Relaxed point defects in AgSnCuCdSe4 (I-4)

Each is one defect in a periodic cell, named by the atoms that it adds and removes. Nearby atoms may have rearranged, and its site needn't be the most stable one. Unless it was free, the lattice is the bulk crystal's, which may come from another functional.

One Cu vacancy (Ag12Cd12Cu11Se48Sn12, charge -1), relaxed in r2SCAN:
95
Lattice="-9.0171 -9.0171 -5.8055 9.0171 -9.0171 -5.8055 6.0114 -6.0114 11.611" pbc="T T T"
Ag 0.072 -17.944 -11.532
Se 1.41 -16.264 -10.02
Se -1.241 -16.449 -7.399
Se 1.236 -13.613 -7.392
Ag -2.914 -15.111 -5.885
Ag 2.916 -14.943 -5.87
Sn -6.002 -12.025 -5.81
Sn 0.029 -12.025 -5.83
Sn 6.009 -12.009 -5.789
Ag -3.011 -9.027 -5.79
Ag 3.012 -9.016 -5.801
Se 4.424 -19.392 -4.277
Se 1.56 -16.674 -4.321
Se -1.572 -13.379 -4.323
Se 4.422 -13.386 -4.297
Se -4.454 -10.662 -4.271
Se 1.569 -10.657 -4.284
Se 7.582 -10.636 -4.291
Se -1.586 -7.357 -4.278
Se 4.43 -7.37 -4.297
Cd -6.078 -8.982 -2.96
Cu 2.979 -18.012 -2.906
Cd -0.006 -15.026 -2.938
Cd 5.996 -15.032 -2.906
Cu -2.991 -12.034 -2.918
Cu 3 -12.022 -2.893
Cu 9.003 -11.998 -2.893
Cd -0.009 -9.017 -2.902
Cu -3.03 -6 -2.886
Cu 3.008 -6.01 -2.887
Cd 6.04 -8.958 -2.847
Se 1.632 -19.464 -1.52
Se 4.367 -16.616 -1.501
Se -4.365 -13.45 -1.517
Se 1.636 -13.459 -1.513
Se 7.651 -13.458 -1.521
Se -1.656 -10.593 -1.51
Se 4.372 -10.584 -1.52
Se 10.381 -10.592 -1.494
Se -4.399 -7.436 -1.507
Se 1.636 -7.442 -1.505
Se -1.653 -4.575 -1.501
Se 4.385 -4.584 -1.504
Sn 3.006 -21.003 0.025
Sn -3.006 -15.023 0.003
Sn 2.995 -15.039 -0.001
Sn 9.001 -15.042 0
Ag -0.008 -12.023 0.002
Ag 6.009 -12.025 -0.001
Ag 12.017 -12.028 0.005
Sn -3.034 -9.016 -0.005
Sn 3.01 -9.019 -0.002
Sn 8.976 -9.012 -0.02
Ag -0.009 -6.009 0.015
Ag 5.927 -18.122 0.067
Se 1.429 -16.389 1.529
Se 7.442 -16.425 1.505
Se -1.443 -13.661 1.526
Se 4.578 -13.682 1.509
Se 10.581 -13.679 1.514
Se 1.43 -10.371 1.518
Se 7.432 -10.378 1.524
Se -1.444 -7.668 1.514
Se 4.585 -7.642 1.497
Se 1.425 -4.35 1.518
Se 4.586 -19.792 1.589
Cd 3.052 -18.065 2.851
Cu 6.025 -15.057 2.893
Cu -0.01 -15.023 2.921
Cu 12.011 -15.02 2.926
Cd -3.022 -12.018 2.938
Cd 3.007 -12.027 2.899
Cd 9.011 -12.027 2.904
Cu -0.011 -9.021 2.92
Cu 5.999 -9.001 2.91
Cd 3 -6.006 2.893
Cd 8.983 -18.097 2.967
Se 4.64 -16.454 4.303
Se 10.649 -16.473 4.285
Se -1.374 -16.449 4.314
Se 1.368 -13.595 4.296
Se 7.362 -13.608 4.293
Se 13.369 -13.594 4.322
Se -1.361 -10.451 4.313
Se 4.647 -10.445 4.295
Se 1.363 -7.585 4.288
Se 7.374 -7.579 4.294
Sn -0.014 -12.052 5.827
Sn 6.009 -12.023 5.81
Ag 3.003 -9.009 5.816
Ag 9.015 -9.017 5.81
Se 1.569 -10.655 7.306
Se 7.581 -10.662 7.33
Se 4.431 -7.358 7.33
Cd 6.006 -9.01 8.725

Cu in place of one Cd atom (Ag12Cd11Cu13Se48Sn12, charge -1), relaxed in r2SCAN:
96
Lattice="-9.0171 -9.0171 -5.8055 9.0171 -9.0171 -5.8055 6.0114 -6.0114 11.611" pbc="T T T"
Se 1.433 -16.388 -10.088
Cu -0.004 -15.03 -8.68
Se -1.376 -16.459 -7.3
Se 1.365 -13.606 -7.289
Sn 0.028 -17.976 -5.755
Sn -0.038 -12.076 -5.75
Sn -6 -12.019 -5.803
Sn 6.004 -12.02 -5.798
Ag -2.997 -9.023 -5.805
Ag 3.003 -9.015 -5.802
Ag 9.012 -9.015 -5.804
Ag 2.952 -15.097 -5.724
Ag -2.945 -14.968 -5.723
Se 4.412 -19.361 -4.286
Se 4.427 -13.383 -4.284
Se -4.411 -10.683 -4.282
Se 1.569 -10.666 -4.305
Se 7.578 -10.654 -4.284
Se -1.576 -7.356 -4.283
Se 4.435 -7.367 -4.283
Se 1.428 -16.551 -4.15
Se -1.438 -13.5 -4.144
Cu 2.95 -17.968 -2.938
Cu 0 -15.029 -2.892
Cd 5.996 -15.042 -2.896
Cu -2.959 -12.081 -2.928
Cu 2.934 -12.08 -2.884
Cu 9.007 -12.006 -2.88
Cd -6.002 -9.031 -2.9
Cd 0.001 -9.029 -2.904
Cd 6 -9.022 -2.87
Cu -3.021 -6.001 -2.887
Cu 3 -6.001 -2.888
Se 1.526 -13.592 -1.653
Se -1.521 -16.469 -1.649
Se 1.647 -19.451 -1.522
Se 4.355 -16.607 -1.501
Se -4.364 -13.45 -1.501
Se 7.65 -13.458 -1.51
Se -1.65 -10.603 -1.516
Se 4.331 -10.621 -1.526
Se 10.373 -10.567 -1.489
Se -4.387 -7.428 -1.494
Se 1.64 -7.442 -1.509
Se -1.643 -4.574 -1.509
Se 4.387 -4.592 -1.489
Sn -2.944 -15.05 -0.058
Ag 0.065 -12.074 -0.078
Sn 3.003 -21.032 -0.001
Ag 6.006 -18.035 0
Sn 2.948 -14.999 -0.049
Sn 9.019 -15.035 -0.003
Ag -6.005 -12.021 0.002
Ag 5.996 -12.017 0.005
Sn -3.009 -9.017 -0.005
Sn 3.016 -9.017 0.002
Ag 0.004 -6.003 0.01
Se 4.582 -19.683 1.523
Se 1.422 -16.391 1.5
Se 7.437 -16.379 1.523
Se -1.43 -13.652 1.495
Se 4.556 -13.68 1.5
Se 10.592 -13.678 1.516
Se 1.432 -10.4 1.487
Se 7.449 -10.382 1.492
Se -1.43 -7.664 1.516
Se 4.6 -7.669 1.524
Se 1.434 -4.347 1.527
Cd 2.999 -18.018 2.897
Cd 8.996 -18.039 2.924
Cu -0.002 -15.017 2.891
Cu 5.991 -15.021 2.915
Cu 12.047 -15.044 2.889
Cd -3.02 -12.021 2.871
Cd 3.028 -12.01 2.901
Cd 9.015 -12.01 2.896
Cu 0.02 -9.039 2.889
Cu 6.102 -8.975 2.929
Cd 3.025 -6.005 2.903
Se -1.352 -16.453 4.295
Se 4.656 -16.483 4.31
Se 10.668 -16.454 4.284
Se 1.371 -13.594 4.29
Se 7.366 -13.59 4.294
Se 13.384 -13.595 4.289
Se -1.364 -10.45 4.284
Se 4.684 -10.418 4.279
Se 1.367 -7.592 4.284
Ag 8.956 -8.965 5.739
Sn -0.004 -12.028 5.8
Sn 6.011 -12.008 5.808
Ag 3.018 -9.016 5.807
Se 1.564 -10.655 7.315
Se 7.6 -10.646 7.308
Se 4.472 -7.364 7.292
Cd 6.012 -9.009 8.702
